Relaxed point defects in Ag3Cu3P2S8 (P1)

Each is one defect in a periodic cell, named by the atoms that it adds and removes. Nearby atoms may have rearranged, and its site needn't be the most stable one. Unless it was free, the lattice is the bulk crystal's, which may come from another functional.

One interstitial Cu atom (Ag12Cu13P8S32, charge +1), relaxed in r2SCAN:
65
Lattice="6.2548 -6.305 7.7088 -6.1573 6.4214 7.7005 -6.2678 -6.3091 7.7062" pbc="T T T"
S -0.865 -1.191 2.207
P -0.089 -0.152 3.834
S -0.888 -0.927 5.562
Ag 0.052 -3.296 5.796
Cu -3.151 -0.784 5.781
S -3.734 -3.034 5.897
S 2.533 -3.141 5.998
S -3.701 3.24 5.994
S -3.805 -5.998 7.622
P -3.24 -3.991 7.616
P 3.147 -4.079 7.734
S -3.67 0.288 7.706
P -3.097 2.282 7.719
S 2.568 -6.088 7.766
Ag -6.153 0.147 7.774
Ag -6.188 6.347 7.773
S -1.153 -4.084 7.902
Cu -1.863 -6.145 8.77
S -4.015 -3.033 9.282
S 2.325 -3.089 9.367
S -4.025 3.164 9.365
Cu -6.254 -3.195 9.606
Cu 0.074 -3.144 9.607
Cu -3.117 -0.9 9.615
Cu 3.102 -7.321 9.651
Cu -6.276 3.09 9.671
S -7.095 -1.081 9.8
S -0.842 -1.08 9.864
S -0.876 -7.603 10.043
Cu -3.093 -7.841 10.253
Ag -3.159 -4.328 11.302
S -6.924 -4.505 11.365
S -0.647 -4.491 11.359
Ag 3.078 -4.356 11.495
S -4.233 -0.343 11.531
P -6.319 -0.12 11.46
P -0.052 -0.092 11.521
S -6.883 1.854 11.451
Ag -3.138 1.979 11.477
S 1.995 -6.657 11.553
S -4.256 -6.579 11.641
P -0.073 -6.439 11.615
S -7.164 -1.004 13.117
S -0.853 -0.874 13.238
Ag 0.031 -9.56 13.406
S -0.871 -7.172 13.353
Ag -6.096 -3.349 13.396
Ag 0.104 -3.241 13.384
Cu -9.429 -0.826 13.477
Cu -3.144 -0.828 13.514
Cu -3.16 -7.21 13.552
S -3.669 -3.092 13.657
Ag -5.898 0.317 14.751
S -3.726 -6.011 15.434
P -3.094 -4.027 15.401
S -1.079 -10.333 15.518
Ag -6.228 -6.162 15.457
S -7.33 -3.852 15.513
S -1.059 -3.893 15.505
S -3.902 -3.035 17.046
Cu -3.127 -7.221 17.304
Cu -6.109 -3.277 17.31
S -6.872 -4.436 19.108
Ag -3.158 -4.35 19.137
S -4.243 -6.638 19.231

One interstitial Cu atom (Ag12Cu13P8S32, charge -1), relaxed in r2SCAN:
65
Lattice="6.2548 -6.305 7.7088 -6.1573 6.4214 7.7005 -6.2678 -6.3091 7.7062" pbc="T T T"
S -0.86 -1.181 2.182
P -0.024 -0.189 3.812
S -0.785 -1.062 5.508
Ag 0.112 -3.551 5.78
Cu -3.033 -0.876 5.872
S -3.751 -3.068 5.953
S 2.543 -3.14 6
S -3.64 3.241 6.002
S -3.944 -5.99 7.611
P 3.158 -4.068 7.733
P -3.253 -4.046 7.677
Ag 0.101 -0.167 7.704
S -3.735 0.25 7.728
P -3.079 2.221 7.718
S 2.632 -6.08 7.805
Ag -6.2 0.262 7.845
S -1.2 -3.894 7.886
S -3.939 3.228 9.329
S -4.018 -3.09 9.364
S 2.313 -3.065 9.357
Cu -3.242 -7.232 9.463
Cu -1.045 -5.53 9.54
Cu -3.134 -0.947 9.622
Cu -6.17 3.099 9.624
Cu -6.252 -3.208 9.663
Cu 3.091 -7.366 9.816
Cu 0.085 -3.224 9.811
S -7.116 -1.085 9.796
S -0.846 -1.117 9.876
S -6.842 -4.524 11.444
Ag -3.076 -4.467 11.394
P -6.356 -0.097 11.431
S -6.916 1.875 11.365
Ag -3.141 1.984 11.425
S -4.204 -6.758 11.494
S -0.561 -4.563 11.548
Ag 3.147 -4.295 11.463
S -4.266 -0.31 11.522
P -0.072 -0.031 11.473
P -0.013 -6.709 11.645
S 2.143 -6.571 11.707
S -7.19 -0.889 13.119
S -0.923 -0.806 13.172
Ag 0.014 -9.565 13.354
Cu -3.1 -7.158 13.482
S -0.824 -7.192 13.543
Ag -6.2 -3.197 13.525
Ag 0.167 -3.094 13.455
Cu -9.444 -0.781 13.496
Cu -3.246 -0.822 13.534
S -3.722 -3.086 13.644
Ag -5.878 0.174 14.953
S -3.709 -5.982 15.398
P -3.136 -3.977 15.413
Ag -0.066 0.077 15.419
S -1.076 -10.267 15.54
S -7.319 -4.227 15.488
S -1.101 -3.79 15.505
S -7.292 -1.183 16.551
S -4.002 -3.001 17.043
Cu -6.272 -3.071 17.208
Cu -3.157 -7.191 17.286
S -6.869 -4.359 19.008
Ag -3.201 -4.279 19.13
S -4.26 -6.6 19.226

One interstitial Cu atom (Ag12Cu13P8S32, atomic moments summing to 0.8 μB), loosely relaxed in r2SCAN:
65
Lattice="6.2548 -6.305 7.7088 -6.1573 6.4214 7.7005 -6.2678 -6.3091 7.7062" pbc="T T T"
S -0.872 -1.167 2.149
P -0.038 -0.183 3.788
S -0.797 -1.064 5.486
Ag 0.094 -3.527 5.798
Cu -3.038 -0.893 5.858
S -3.688 -3.113 5.978
S 2.534 -3.12 5.981
S -3.65 3.226 5.981
S -3.911 -6.04 7.626
P -3.232 -4.092 7.717
P 3.135 -4.055 7.716
Ag 0.097 -0.123 7.659
S -3.75 0.235 7.701
P -3.099 2.212 7.702
S 2.566 -6.063 7.775
S -1.161 -4.037 7.94
S -3.958 3.198 9.326
S -3.998 -3.127 9.387
S 2.297 -3.072 9.352
Cu -3.254 -7.321 9.463
Cu -6.248 -3.233 9.637
Cu -3.159 -0.955 9.602
Cu -6.202 3.134 9.611
Cu 3.083 -7.312 9.721
Cu -0.997 -5.553 9.756
Cu 0.042 -3.157 9.751
S -7.119 -1.105 9.788
S -0.874 -1.064 9.837
S -6.844 -4.52 11.429
Ag 3.166 -4.286 11.446
P -6.356 -0.096 11.421
S -6.905 1.877 11.373
Ag -3.147 1.975 11.441
S -4.22 -6.723 11.465
Ag -3.039 -4.449 11.477
S -4.276 -0.32 11.505
P -0.089 -0.017 11.453
P 0.067 -6.331 11.62
S 2.146 -6.586 11.669
S -0.491 -4.268 11.696
S -7.2 -0.922 13.093
S -0.859 -7.223 13.246
S -0.982 -0.734 13.158
Ag 0.097 -9.584 13.36
Cu -3.135 -7.149 13.447
Ag -6.162 -3.207 13.499
Cu -9.451 -0.783 13.467
Cu -3.278 -0.801 13.523
S -3.692 -3.077 13.664
Ag 0.175 -2.826 13.779
Ag -5.98 0.058 15.029
Ag 0.032 -6.278 15.403
S -3.716 -6.01 15.383
P -3.126 -4.011 15.417
Ag -0.037 0.106 15.402
S -1.093 -10.247 15.503
S -7.331 -4.182 15.465
S -1.085 -3.986 15.548
S -7.25 -1.226 16.82
S -3.964 -3.018 17.048
Cu -6.222 -3.168 17.211
Cu -3.157 -7.204 17.282
S -6.876 -4.351 19.021
Ag -3.183 -4.341 19.123
S -4.284 -6.626 19.211
